Relaxed structures: amorphous SiO2/HfO2 with an oxide layer of 50% Be and 50% Li

Each slab has the added oxide between SiO2 below and HfO2 above. Learned potentials melted, quenched and relaxed it. DFT then relaxed only its middle, for up to 12 steps.

A slab (Be4Hf24Li4O102Si24), relaxed in r2SCAN:
158
Lattice="10.5 0 0 0 10.5 0 0 0 28" pbc="T T F"
O 0.076 7.246 5.399
O 2.615 6.814 5.575
O 7.717 6.801 5.928
O 3.907 4.44 5.979
O 1.752 9.341 6.04
O 5.443 2.107 6.065
O 6.523 4.466 6.116
O 3.986 0.092 6.225
O 5.176 6.732 6.217
Si 1.427 7.761 6.15
Si 9.23 7.217 6.328
Si 3.738 6.014 6.407
O 6.92 10.473 6.411
Si 5.208 3.607 6.542
O 9.103 8.836 6.514
Si 5.449 0.635 6.745
Si 6.545 5.991 6.684
Si 2.524 10.424 6.972
O 1.488 1.186 7.198
Si 8.323 10.082 7.181
O 9.348 0.839 7.383
O 10.342 3.313 7.412
O 9.539 5.99 7.372
O 1.266 7.563 7.767
Si 0.108 1.765 7.893
O 3.376 6.123 7.992
O 5.057 3.62 8.159
Si 10.142 4.735 8.193
O 6.45 5.825 8.335
O 5.37 0.556 8.364
O 2.964 9.984 8.491
O 7.96 9.428 8.608
O 1.083 5.178 8.803
Si 2.001 6.512 8.763
Si 5.653 4.68 9.222
Si 4.172 0.146 9.37
O 0.434 1.439 9.431
O 9.262 4.593 9.589
Li 5.784 1.995 9.691
Si 7.86 10.157 10.13
O 4.745 5.573 10.207
O 2.195 7.002 10.243
O 4.663 9.346 10.237
O 6.827 0.792 10.344
O 3.845 1.366 10.348
O 6.385 3.668 10.253
O 0.625 9.119 10.513
Si 0.371 0.281 10.608
O 9.258 0.207 10.763
O 7.267 8.848 11.01
Si 9.341 5.138 11.123
O 9.649 6.781 11.15
Si 5.692 9.02 11.429
O 1.51 0.799 11.636
Be 2.977 1.187 11.604
Si 0.106 8.074 11.646
Be 2.258 6.687 11.678
Si 4.742 6.029 11.762
Si 6.601 3.816 11.878
O 7.981 4.653 11.883
O 5.336 7.513 11.979
O 10.42 4.41 12.082
Li 8.051 7.668 12.31
O 3.281 5.862 12.387
O 6.242 2.385 12.517
O 5.539 4.844 12.573
O 1.287 7.449 12.626
O 5.553 10.111 12.61
O 9.69 8.934 12.663
O 3.76 1.368 13.095
Si 5.459 1.108 13.225
O 1.08 2.937 13.735
Si 10.434 4.067 13.677
Li 3.768 4.519 13.823
O 8.104 6.769 13.843
Si 9.896 9.782 14.075
O 0.822 0.007 14.216
O 8.688 0.29 14.207
Hf 2.131 1.54 14.479
O 0.323 5.437 14.479
O 6.102 1.064 14.694
Hf 1.655 7.015 14.731
O 9.279 3.64 14.762
Be 7.61 0.913 15.023
O 3.039 5.751 15.035
Si 8.38 7.559 15.146
O 9.838 8.443 15.124
O 3.221 3.052 15.376
O 2.553 8.646 15.434
O 7.223 8.616 15.598
Hf 9.858 4.738 16.377
O 1.781 0.98 16.527
O 8.575 6.479 16.47
O 7.809 0.905 16.627
Hf 2.873 4.5 16.663
O 1.107 6.196 16.672
O 4.642 0.017 17.019
O 4.696 5.27 17.055
Hf 2.701 9.675 17.067
Hf 6.611 9.753 17.064
O 0.894 3.607 17.178
Li 6.406 4.485 17.426
O 8.66 3.682 17.583
O 0.787 9.028 17.871
O 8.579 9.023 18.018
Be 9.929 9.792 18.032
O 6.16 2.836 18.125
O 6.149 8.071 18.058
O 3.181 2.943 18.176
O 3.201 8.073 18.158
Hf 1.379 1.94 18.252
Hf 7.976 1.986 18.287
Hf 4.672 1.594 18.402
Hf 4.698 6.682 18.399
Hf 1.284 7.12 18.429
Hf 8.079 7.119 18.401
O 9.982 0.789 18.659
O 9.921 6.179 18.821
O 6.472 0.434 18.904
O 2.819 0.495 18.9
O 2.8 5.71 18.867
O 6.555 5.761 18.909
O 1.177 1.765 20.527
O 4.668 1.765 20.527
O 8.174 1.76 20.525
O 1.18 7.012 20.508
O 4.663 7.013 20.509
O 8.174 7.006 20.506
O 1.175 4.483 20.72
O 4.675 4.484 20.72
O 8.175 4.478 20.711
O 1.178 9.737 20.71
O 4.674 9.737 20.71
O 8.175 9.733 20.703
Hf 9.927 0.35 21.003
Hf 2.925 0.356 21.007
Hf 6.426 0.35 21.002
Hf 2.925 5.6 20.998
Hf 6.426 5.594 20.994
Hf 9.925 5.594 20.994
Hf 1.175 3.013 22.114
Hf 4.675 3.014 22.113
Hf 8.175 3.011 22.11
Hf 1.177 8.26 22.095
Hf 4.673 8.262 22.095
Hf 8.176 8.259 22.089
O 2.924 1.718 22.49
O 6.425 1.715 22.48
O 9.925 1.713 22.482
O 2.925 4.162 22.533
O 6.428 4.16 22.532
O 9.922 4.158 22.531
O 2.924 6.968 22.473
O 6.423 6.966 22.46
O 9.927 6.963 22.462
O 2.925 9.41 22.526
O 6.427 9.406 22.521
O 9.924 9.403 22.52

A slab (Be4Hf24Li4O102Si24), relaxed in r2SCAN:
158
Lattice="10.5 0 0 0 10.5 0 0 0 28" pbc="T T F"
O 1.272 0.677 5.549
O 3.287 2.171 5.516
O 3.533 9.895 5.46
O 3.229 7.18 5.809
O 9.991 2.781 5.903
O 2.45 4.68 6.027
Si 2.821 0.724 6.063
O 5.011 3.895 6.204
O 9.232 0.253 6.252
Si 0.002 1.269 6.31
O 7.404 2.807 6.359
Si 3.462 3.5 6.423
Si 3.416 8.642 6.491
Si 2.376 6.126 6.721
Si 8.826 3.444 6.831
O 8.62 5.064 6.93
O 0.836 6.633 6.883
Si 6.089 3.212 7.207
O 1.993 8.897 7.287
O 4.726 8.61 7.424
O 7.237 9.408 7.378
O 6.768 6.92 7.623
Si 8.752 9.887 7.552
O 3.221 0.674 7.669
O 9.786 8.64 7.724
Si 0.744 7.982 7.813
O 0.48 1.343 7.87
O 5.498 1.942 8.029
O 3.233 3.182 8.022
Si 7.53 5.58 8.046
Si 6.188 8.374 8.041
O 3.021 6.167 8.236
O 6.457 4.384 8.258
O 9.069 2.975 8.373
Si 3.953 1.817 8.571
O 8.807 0.345 8.871
Si 9.789 1.639 8.93
O 1.169 7.58 9.348
O 8.251 5.651 9.493
O 6.21 8.349 9.642
Si 2.622 6.906 9.677
O 3.527 1.959 10.106
O 4.855 10.402 10.146
O 3.7 7.989 10.208
O 10.252 1.995 10.413
Li 2.156 3.296 10.358
Si 5.029 8.839 10.621
O 2.509 5.831 10.901
Si 8.056 5.271 11.061
Si 4.37 1.047 11.171
O 6.817 4.247 11.375
O 5.531 1.993 11.733
O 9.398 4.699 11.742
O 7.64 6.702 11.721
O 4.231 4.274 11.943
Si 0.215 1.719 11.959
O 1.674 2.376 11.954
O 5.438 8.878 12.16
O 10.456 0.159 12.265
O 3.429 0.356 12.253
Si 5.679 3.543 12.276
Si 3.095 5.36 12.368
Be 2.323 3.095 13.14
O 1.89 4.591 13.141
Si 8.065 7.333 13.119
O 8.303 8.975 13.082
O 9.964 2.362 13.302
O 3.739 6.444 13.401
O 9.499 6.705 13.563
Hf 9.939 4.487 13.669
Si 3.376 0.762 13.83
Hf 6.33 9.553 13.84
Hf 9.385 0.062 13.915
O 5.884 3.471 13.856
O 3.316 2.362 14.013
O 7.497 0.64 14.055
O 6.822 7.303 14.172
O 4.848 0.408 14.442
O 2.118 0.038 14.482
O 8.267 4.557 14.544
O 1.692 7.649 14.474
Si 3.084 6.917 14.817
O 10.335 9.297 15.155
O 0.375 5.348 15.377
Hf 10.201 7.264 15.416
Hf 5.389 2.481 15.501
O 3.793 8.112 15.742
Be 6.968 7.396 15.817
O 6.729 9.045 15.769
Hf 1.935 9.241 15.947
O 3.028 5.823 16.047
O 8.439 6.852 16.285
O 3.853 3.131 16.451
Hf 8.125 4.701 16.526
O 9.461 3.261 16.551
Be 1.451 5.652 16.571
O 8.586 0.152 16.71
O 5.952 0.892 16.813
O 6.525 3.586 16.789
Si 7.072 10.196 16.859
O 3.197 0.077 17.018
O 6.046 6.719 16.988
O 1.036 7.332 16.974
O 0.903 10.156 17.482
Hf 4.245 6.857 17.592
Be 1.969 0.748 17.688
O 1.375 4.644 17.79
Hf 3.035 3.455 18.131
O 1.471 2.089 18.171
Hf 10.299 3.406 18.282
O 6.61 9.517 18.251
Hf 4.743 10.428 18.33
Hf 9.702 10.388 18.362
Li 7.434 7.649 18.507
O 8.944 4.947 18.582
Li 10.47 7.139 18.604
O 3.914 5.212 18.724
O 3.949 8.564 18.677
O 9.141 8.594 18.841
O 9.16 1.746 18.895
O 4.037 1.752 18.873
Li 6.46 3.43 18.911
O 5.193 3.435 20.448
O 5.194 6.936 20.444
O 5.192 10.438 20.447
O 10.445 3.429 20.464
O 10.445 6.932 20.465
O 10.444 10.428 20.462
O 2.667 3.435 20.646
O 2.665 6.934 20.642
O 2.665 10.432 20.643
O 7.919 3.438 20.653
O 7.921 6.939 20.653
O 7.917 10.441 20.654
Hf 3.784 1.684 20.929
Hf 9.036 1.687 20.948
Hf 3.784 5.187 20.928
Hf 9.036 5.187 20.949
Hf 3.783 8.684 20.926
Hf 9.035 8.69 20.947
Hf 1.205 3.431 22.043
Hf 6.446 3.438 22.036
Hf 1.203 6.932 22.043
Hf 6.446 6.939 22.033
Hf 1.203 10.43 22.042
Hf 6.444 10.44 22.036
O 5.154 1.691 22.404
O 10.413 1.681 22.417
O 5.153 5.192 22.403
O 10.408 5.18 22.422
O 5.153 8.689 22.4
O 10.408 8.688 22.42
O 2.355 1.681 22.461
O 7.596 1.691 22.471
O 2.351 5.186 22.461
O 7.593 5.189 22.466
O 2.352 8.679 22.461
O 7.593 8.691 22.467

A slab (Be4Hf24Li4O102Si24), relaxed in r2SCAN:
158
Lattice="10.5 0 0 0 10.5 0 0 0 27" pbc="T T F"
O 6.418 1.572 5.065
O 6.151 4.342 5.091
O 4.098 6.416 5.066
O 1.29 6.825 5.11
O 8.534 3.008 5.238
O 9.166 7.465 5.21
O 7.341 9.453 5.372
O 0.769 2.7 5.637
Si 6.956 3.012 5.634
O 6.619 6.899 5.642
O 4.811 10.078 5.63
O 10.021 4.987 5.7
Si 5.498 5.743 5.698
Si 6.309 0.128 5.824
Si 10.364 6.546 5.84
Si 2.75 7.057 5.805
Si 7.791 7.989 5.925
Si 9.867 3.431 6.045
O 2.774 8.665 6.036
O 2.642 0.963 6.095
Si 3.431 10.082 6.459
Si 2.055 2.389 6.593
O 3.116 3.634 6.614
O 5.06 5.32 7.205
O 2.64 6.227 7.199
O 6.863 2.955 7.268
O 6.517 0.387 7.409
O 10.346 6.828 7.452
O 8.091 8.083 7.533
O 9.66 3.035 7.62
Si 3.524 4.917 7.558
O 3.594 10.123 8.065
O 1.585 2.335 8.151
Si 6.589 1.735 8.295
Si 9.029 7.041 8.372
O 8.13 5.674 8.546
O 8.003 1.347 8.99
Si 9.228 2.382 9.071
O 3.335 5.102 9.186
Be 1.176 1.675 9.337
O 4.191 7.792 9.348
O 5.462 2.038 9.388
Si 3.94 9.412 9.47
O 9.261 7.683 9.811
O 10.38 1.693 9.944
O 8.547 3.537 9.956
Si 7.807 4.925 9.976
Si 3.354 6.537 10.006
O 2.559 9.738 10.254
O 5.18 10.117 10.254
O 6.241 4.868 10.425
O 1.966 7.222 10.509
Si 5.247 1.179 10.769
Si 1.781 8.716 11.239
O 0.224 9.219 11.158
O 8.526 5.563 11.285
Si 9.565 8.114 11.327
O 3.841 1.587 11.422
O 4.04 6.049 11.402
Si 5.404 5.216 11.788
O 6.429 1.542 11.855
O 10.41 6.963 12.171
O 8.165 8.25 12.207
Si 9.498 5.69 12.534
O 6.238 6.328 12.623
O 4.808 4.039 12.705
O 2.437 8.813 12.697
Li 3.026 5.026 12.755
O 10.301 4.444 13.041
O 10.354 1.896 13.075
O 2.189 3.38 13.113
Hf 3.885 2.156 13.322
Si 7.379 7.245 13.276
Si 6.595 1.268 13.492
Si 0.661 3.189 13.563
O 7.785 0.244 13.773
O 8.589 6.227 13.781
O 10.461 9.456 13.765
O 5.174 0.588 13.861
O 2.575 0.866 14.252
Li 9.956 7.754 14.261
Hf 9.621 0.654 14.384
O 6.66 2.637 14.431
Hf 1.731 9.331 14.495
O 6.769 7.86 14.626
O 1.337 7.329 14.791
Li 5.6 9.444 14.765
Li 8.309 3.608 14.885
O 0.657 3.164 15.203
O 4.06 2.638 15.462
O 0.673 0.443 15.765
O 8.893 1.903 15.793
Hf 2.195 2.009 15.951
O 7.21 5.01 16.039
O 4.621 8.329 16.032
O 4.671 5.199 16.088
O 9.656 8.323 16.133
Hf 5.809 3.455 16.265
O 10.108 5.24 16.346
Hf 5.968 6.791 16.275
Hf 0.674 7.039 16.608
Be 0.411 3.922 16.768
O 1.822 9.014 16.817
O 1.975 3.862 17.128
Be 0.993 10.381 17.221
O 7.591 10.357 17.493
O 2.187 0.983 17.63
O 7.464 7.027 17.586
Hf 8.607 1.58 17.687
O 7.35 3.153 17.683
Hf 8.589 5.107 17.67
O 2.326 6.691 17.718
Hf 3.581 8.472 17.696
Hf 3.467 5 17.754
Hf 8.652 8.722 17.758
O 9.975 3.357 18.042
O 4.745 3.408 18.1
O 4.842 6.795 18.163
O 4.435 10.284 18.246
O 10.171 10.314 18.176
O 9.916 6.833 18.297
Be 3.451 0.93 18.433
O 3.59 1.55 19.844
O 8.84 1.55 19.847
O 3.59 5.053 19.844
O 8.84 5.051 19.846
O 8.84 8.549 19.846
O 3.591 8.55 19.844
O 0.868 1.548 20.046
O 6.119 1.55 20.042
O 0.868 5.047 20.044
O 6.119 5.049 20.041
O 0.869 8.548 20.043
O 6.118 8.55 20.041
Hf 5.007 3.3 20.327
Hf 10.256 3.297 20.332
Hf 5.006 6.8 20.326
Hf 10.256 6.797 20.331
Hf 5.007 10.301 20.328
Hf 10.257 10.296 20.331
Hf 2.343 1.547 21.431
Hf 7.593 1.548 21.432
Hf 2.344 5.046 21.431
Hf 7.593 5.049 21.431
Hf 2.345 8.546 21.43
Hf 7.592 8.549 21.43
O 3.639 3.299 21.799
O 8.889 3.3 21.805
O 3.64 6.8 21.802
O 8.889 6.8 21.806
O 3.64 10.299 21.8
O 8.889 10.298 21.804
O 1.198 3.297 21.859
O 6.448 3.3 21.855
O 1.2 6.797 21.856
O 6.448 6.8 21.853
O 1.198 10.296 21.857
O 6.447 10.3 21.853

A slab (Be4Hf24Li4O102Si24), relaxed in r2SCAN:
158
Lattice="10.5 0 0 0 10.5 0 0 0 28" pbc="T T F"
O 5.259 4.156 5.534
O 2.559 4.74 5.464
O 4.433 6.752 5.478
O 10.474 4.151 5.801
Si 4.066 5.213 5.912
O 2.59 8.597 5.911
O 5.955 1.586 6.018
O 5.133 9.379 5.974
O 7.864 3.404 6.212
O 10.284 9.016 6.189
Si 4.122 8.143 6.317
Si 6.244 3.152 6.398
Si 1.242 4.993 6.416
O 0.971 6.608 6.447
O 7.634 10.082 6.475
Si 6.064 0.06 6.632
Si 1.165 8.214 6.618
Si 9.262 3.897 6.876
Si 8.955 9.348 7.114
O 3.843 5.244 7.511
O 9.126 5.378 7.518
O 8.441 7.936 7.688
O 5.896 3.523 7.944
O 4.256 7.725 7.915
O 1.379 4.453 7.967
O 5.434 0.229 8.132
O 9.848 2.943 8.09
O 1.408 8.662 8.151
O 6.817 6.023 8.292
O 9.446 10.3 8.328
Si 8.358 6.497 8.368
Si 3.867 6.323 8.705
Si 6.134 4.733 9.005
Si 0.545 3.571 9.065
Li 10.029 0.864 9.52
Si 1.685 8.13 9.629
Si 5.8 0.085 9.666
O 4.858 5.514 9.694
O 2.759 6.907 9.694
O 1.278 2.259 9.778
O 7.101 9.649 9.796
O 8.646 6.46 9.955
O 0.513 7.314 10.312
O 6.014 1.488 10.416
O 6.706 3.988 10.361
O 4.609 9.786 10.447
O 0.278 4.239 10.543
O 2.016 9.476 10.506
Si 9.6 7.22 11.001
Si 7.982 9.818 11.149
O 8.661 0.776 11.277
Si 1.001 2.925 11.302
O 9.181 8.752 11.252
Si 6.289 2.764 11.36
Si 3.29 9.932 11.369
Li 5.468 8.478 11.778
O 3.224 0.856 12.112
O 0.023 1.989 12.113
O 2.334 3.284 12.132
O 4.932 2.926 12.277
O 6.91 9.492 12.309
O 9.674 6.46 12.411
O 3.557 8.691 12.433
O 7.527 2.645 12.45
Si 8.997 1.661 12.742
Si 3.496 2.337 12.807
Li 10.142 9.365 13.696
Be 7.608 9.538 13.712
O 8.805 0.327 13.764
Si 9.018 6.765 13.881
O 8.487 8.258 14.005
Si 3.015 8.795 13.979
O 9.315 2.685 14.072
O 7.849 5.675 14.104
O 1.531 9.369 14.073
O 3.297 2.335 14.425
Hf 7.766 3.739 14.492
O 3.98 9.971 14.562
Li 1.537 6.161 14.758
O 3.199 7.419 14.804
O 6.665 9.993 14.845
O 10.267 6.714 14.948
O 6.234 2.707 15.134
Be 8.99 0.318 15.381
Si 5.269 9.996 15.485
Be 1.174 9.786 15.567
O 10.131 9.802 15.715
Hf 3.183 1.997 16.412
O 1.939 0.394 16.474
O 8.171 3.758 16.476
O 5.007 0.728 16.584
O 8.289 0.992 16.649
O 1.892 5.769 16.573
O 5.087 8.751 16.57
Hf 9.928 7.85 16.679
O 1.482 8.449 16.706
O 8.155 8.841 16.806
O 5.077 6.208 16.854
O 8.388 6.406 16.9
Hf 3.225 7.25 16.888
Hf 6.705 2.314 17.005
O 4.547 3.215 17.339
Hf 6.713 7.5 17.279
O 1.714 2.97 17.438
Be 0.361 2.386 18.065
Hf 8.51 4.85 18.2
Hf 5.087 4.839 18.343
Hf 1.347 4.894 18.256
Hf 1.53 9.943 18.278
Hf 8.448 10.206 18.257
O 10.129 3.672 18.435
O 3.299 8.728 18.429
O 10.162 9.019 18.437
Hf 4.901 10.048 18.404
O 6.795 3.701 18.531
O 10.327 6.209 18.607
O 3.265 0.846 18.729
O 6.661 0.945 18.722
O 10.441 1.024 18.668
O 3.231 5.889 18.729
O 6.621 8.902 18.711
O 6.734 6.175 18.816
O 1.496 5.013 20.414
O 4.998 5.013 20.414
O 8.499 5.012 20.413
O 1.498 10.261 20.415
O 4.996 10.262 20.415
O 8.5 10.262 20.416
O 1.498 2.287 20.607
O 4.998 2.288 20.61
O 8.495 2.288 20.607
O 1.497 7.539 20.605
O 4.998 7.539 20.609
O 8.497 7.538 20.607
Hf 3.247 1.172 20.898
Hf 6.746 1.173 20.898
Hf 10.246 1.173 20.897
Hf 3.247 6.424 20.896
Hf 6.747 6.424 20.896
Hf 10.246 6.423 20.896
Hf 1.498 3.759 21.996
Hf 4.998 3.759 21.997
Hf 8.497 3.76 21.997
Hf 1.498 9.009 21.998
Hf 4.998 9.009 21.999
Hf 8.499 9.009 21.999
O 3.247 2.612 22.423
O 6.747 2.611 22.425
O 10.247 2.612 22.42
O 3.246 5.053 22.37
O 6.749 5.053 22.37
O 10.246 5.053 22.37
O 3.246 7.861 22.422
O 6.748 7.861 22.424
O 10.248 7.861 22.422
O 3.247 10.303 22.373
O 6.747 10.302 22.372
O 10.248 10.303 22.372

A slab (Be4Hf24Li4O102Si24), relaxed in r2SCAN:
158
Lattice="10.5 0 0 0 10.5 0 0 0 28" pbc="T T F"
O 8.712 0.802 5.478
O 3.571 0.845 5.645
O 0.924 1.578 5.592
O 3.072 6.178 5.633
O 9.361 3.34 5.72
O 2.744 3.464 5.734
O 8.337 8.736 5.919
O 6.132 10.405 5.876
O 0.664 5.128 6.041
Si 9.87 1.815 6.057
O 8.807 6.131 6.129
O 4.128 8.732 6.103
Si 2.43 1.911 6.162
Si 7.721 10.218 6.221
Si 2.249 4.91 6.282
Si 4.583 10.281 6.403
Si 9.651 4.77 6.463
Si 3.612 7.319 6.69
Si 8.448 7.494 6.96
O 4.711 6.505 7.568
O 9.931 1.533 7.661
O 7.008 7.413 7.653
O 2.352 7.602 7.699
O 2.51 1.845 7.789
O 7.852 10.403 7.834
O 2.392 4.998 7.907
O 4.439 0.126 8.006
O 9.295 4.494 8.036
O 9.434 7.773 8.237
O 7.606 2.42 8.33
O 6.715 4.896 8.418
Si 6.062 6.389 8.428
Si 8.604 1.15 8.515
Si 2.115 6.365 8.738
Si 3.667 1.329 8.807
Si 7.96 3.932 8.788
O 4.771 2.489 9.183
O 0.656 6.417 9.363
Si 10.373 7.828 9.527
O 0.869 9.134 9.525
O 2.799 0.601 9.933
O 3.083 6.577 9.999
O 5.85 6.757 10.003
O 8.957 0.944 10.074
O 8.28 4.129 10.364
Si 1.854 9.958 10.54
Si 4.861 2.946 10.79
O 4.579 4.542 10.767
O 9.78 7.736 11.028
O 2.897 8.917 11.222
Si 5.316 5.884 11.26
O 6.374 2.782 11.387
Si 2.923 7.326 11.414
O 0.957 0.262 11.613
Si 7.42 3.967 11.726
O 3.881 2.16 11.776
Hf 9.708 1.11 11.907
O 6.621 5.365 12.144
O 4.264 6.76 12.177
Li 2.022 1.771 12.339
O 10.004 5.448 12.256
O 1.63 6.904 12.263
Si 10.477 7.006 12.346
O 0.291 2.771 12.575
O 8.426 3.495 12.9
Si 9.991 4.082 13.14
O 9.055 10.385 13.142
Be 4.164 1.84 13.278
O 10.097 7.883 13.606
Be 8.932 8.916 13.601
O 2.947 1.11 13.95
O 4.779 2.984 14.084
Li 6.979 6.387 14.065
O 7.616 8.305 14.06
O 5.515 10.186 14.096
O 5.351 7.44 14.478
O 2.902 8.904 14.48
O 10.36 4.515 14.62
Si 6.21 8.833 14.628
O 2.491 5.249 14.808
Hf 3.413 7.028 14.867
Li 3.133 3.481 14.974
Si 2.917 10.418 15.037
Si 5.719 3.025 15.387
O 6.622 4.404 15.411
Be 5.648 0.294 15.594
O 6.38 1.645 15.732
O 1.524 0.003 15.938
O 4.038 0.192 16.245
Hf 0.997 5.062 16.173
O 6.304 9.387 16.226
O 1.951 7.17 16.403
O 2.01 3.212 16.543
O 4.373 6.579 16.611
O 4.683 3.528 16.657
O 10.018 3.289 16.838
O 10.017 6.847 16.802
O 9.822 10.369 16.907
Hf 0.594 8.68 16.985
Hf 0.669 1.621 17.059
Hf 5.934 5.302 17.093
O 6.915 7.032 17.063
Be 6.358 8.489 17.531
O 2.158 5.263 18.142
O 7.556 1.758 18.245
Hf 3.374 3.32 18.204
Hf 3.328 6.979 18.216
O 2.252 8.852 18.211
O 2.215 1.456 18.318
O 7.5 4.94 18.274
Hf 8.578 6.868 18.261
Hf 3.667 10.462 18.28
Hf 8.483 0.068 18.381
Hf 8.741 3.362 18.352
O 7.579 8.797 18.509
O 4.839 8.628 18.595
Li 0.726 6.389 18.739
O 10.067 1.599 18.815
O 4.656 1.655 18.783
O 4.677 5.127 18.756
O 10.158 8.417 18.769
O 9.929 5.184 18.861
O 3.565 3.359 20.415
O 8.819 3.377 20.415
O 3.571 6.848 20.421
O 8.822 6.877 20.413
O 3.564 10.371 20.424
O 8.817 10.366 20.423
O 0.842 3.37 20.616
O 6.094 3.368 20.602
O 0.85 6.871 20.613
O 6.096 6.864 20.604
O 0.843 10.368 20.629
O 6.089 10.369 20.618
Hf 4.973 1.62 20.905
Hf 10.23 1.62 20.907
Hf 4.974 5.115 20.899
Hf 10.23 5.123 20.9
Hf 4.981 8.614 20.902
Hf 10.23 8.618 20.912
Hf 2.314 3.366 22.004
Hf 7.558 3.372 21.995
Hf 2.313 6.862 22.006
Hf 7.563 6.868 21.995
Hf 2.314 10.366 22.012
Hf 7.561 10.37 22.003
O 1.163 1.621 22.437
O 3.604 1.619 22.381
O 6.411 1.625 22.428
O 8.85 1.626 22.369
O 1.16 5.12 22.433
O 3.603 5.106 22.375
O 6.409 5.119 22.424
O 8.85 5.127 22.366
O 1.165 8.612 22.442
O 3.605 8.61 22.369
O 6.414 8.616 22.427
O 8.853 8.619 22.378

A slab (Be4Hf24Li4O102Si24), relaxed in r2SCAN:
158
Lattice="10.5 0 0 0 10.5 0 0 0 28" pbc="T T F"
O 4.519 5.859 5.414
O 4.384 8.617 5.516
O 6.736 7.377 5.553
O 4.951 3.143 5.748
O 8.844 5.83 5.891
Si 5.155 7.275 5.937
O 5.227 0.574 5.95
O 8.979 3.137 6.09
O 2.621 10.382 6.203
O 0.638 4.596 6.347
Si 4.517 4.554 6.405
Si 4.161 9.939 6.422
Si 8.043 7.101 6.488
O 9.036 8.365 6.55
O 8.569 0.456 6.596
Si 9.541 4.578 6.607
O 1.422 2.11 6.658
Si 5.426 1.963 6.765
Si 8.461 1.982 7.112
O 3.075 4.313 7.098
Si 1.598 0.597 7.238
Si 1.624 3.633 7.212
O 6.899 2.22 7.331
Si 9.264 9.726 7.386
O 0.322 10.137 7.431
O 5.689 4.797 7.512
O 5.017 7.252 7.563
O 7.51 6.721 7.985
O 4.508 1.939 8.119
O 4.37 9.854 8.062
O 9.303 4.631 8.24
Si 6.006 6.187 8.284
O 9.339 2.092 8.493
O 2.257 0.732 8.717
O 1.1 3.578 8.765
Si 3.866 0.668 8.903
O 8.564 9.489 8.853
Li 3.69 8.012 8.956
Si 10.008 3.449 9.125
O 2.18 7.266 9.659
O 5.541 6.074 9.802
O 4.362 0.575 10.409
Si 9.135 9.696 10.419
O 0.063 8.892 10.566
O 9.608 3.445 10.653
O 9.395 0.757 10.787
Si 1.54 8.186 10.796
O 6.483 3.719 10.908
Li 2.683 5.893 11.026
Si 5.903 5.179 11.132
O 2.715 9.273 11.166
O 7.942 9.216 11.406
Si 9.378 2.144 11.625
Si 4.018 10.103 11.713
O 4.426 5.005 11.89
O 7.004 6.096 11.885
O 5.332 9.124 11.907
O 1.44 7.124 12.076
Be 6.809 3.054 12.239
O 0.22 2.244 12.514
O 8.099 2.342 12.575
Si 6.815 9.283 12.61
O 9.483 6.782 12.8
O 3.725 0.439 13.014
Si 7.91 6.596 13.131
Si 4.37 4.085 13.31
O 3.182 3.049 13.38
Si 0.468 7.131 13.399
O 5.879 3.359 13.477
O 6.811 0.067 13.557
Be 2.892 1.551 13.582
O 7.214 8.006 13.576
O 0.476 8.611 14.017
Si 0.202 1.954 14.089
O 7.864 5.504 14.304
O 1.564 1.084 14.37
O 9.532 0.859 14.482
O 4.51 5.161 14.502
O 0.956 6.054 14.494
Hf 7.508 1.283 14.996
O 0.144 3.238 15.033
Li 9.705 5.064 15.132
Hf 6.319 4.678 15.322
Hf 0.586 9.961 15.435
Be 1.952 5.892 15.653
O 7.625 3.103 15.915
O 5.479 1.301 16.382
O 2.756 6.963 16.47
O 2.3 9.623 16.487
O 7.84 0.261 16.563
O 6.301 6.282 16.588
O 9.206 6.528 16.668
O 9.677 9.069 16.675
O 0.262 0.965 16.813
O 5.191 3.823 16.807
O 1.769 4.756 16.75
O 5.939 8.973 16.777
O 2.912 2.105 16.88
Hf 0.926 2.936 16.922
Hf 4.031 8.5 17.033
Hf 7.792 8.062 17.06
Si 4.5 2.394 17.16
Li 0.322 7.71 17.286
Be 8.107 3.091 17.612
O 9.701 3.696 17.592
Hf 6.188 0.297 18.112
Hf 9.416 0.15 18.253
Hf 2.187 0.383 18.297
Hf 9.284 5.521 18.348
Hf 2.611 5.848 18.277
O 7.509 4.35 18.381
Hf 5.806 5.373 18.375
O 4.092 9.943 18.369
O 7.866 1.738 18.592
O 4.258 7.181 18.6
O 7.789 9.466 18.627
O 4.721 1.898 18.693
O 0.694 6.572 18.696
O 7.711 6.924 18.735
O 1.023 2.069 18.821
O 4.022 4.603 18.764
O 0.688 9.758 18.786
O 2.529 0.664 20.404
O 6.021 0.662 20.405
O 9.515 0.662 20.406
O 2.525 5.92 20.379
O 6.018 5.916 20.383
O 9.517 5.917 20.38
O 2.525 3.191 20.589
O 6.021 3.188 20.6
O 9.521 3.188 20.595
O 2.527 8.447 20.577
O 6.03 8.445 20.58
O 9.525 8.446 20.578
Hf 0.773 2.076 20.887
Hf 4.272 2.073 20.891
Hf 7.77 2.074 20.893
Hf 0.776 7.331 20.858
Hf 4.277 7.328 20.859
Hf 7.775 7.327 20.862
Hf 2.524 4.669 21.968
Hf 6.021 4.669 21.975
Hf 9.522 4.668 21.97
Hf 2.528 9.906 21.982
Hf 6.028 9.906 21.984
Hf 9.526 9.906 21.983
O 0.772 5.96 22.329
O 4.27 5.96 22.337
O 7.77 5.961 22.338
O 0.775 0.702 22.357
O 4.274 0.701 22.366
O 7.77 0.703 22.367
O 0.775 3.521 22.404
O 4.269 3.518 22.412
O 7.773 3.521 22.41
O 0.777 8.758 22.396
O 4.279 8.757 22.396
O 7.779 8.758 22.401
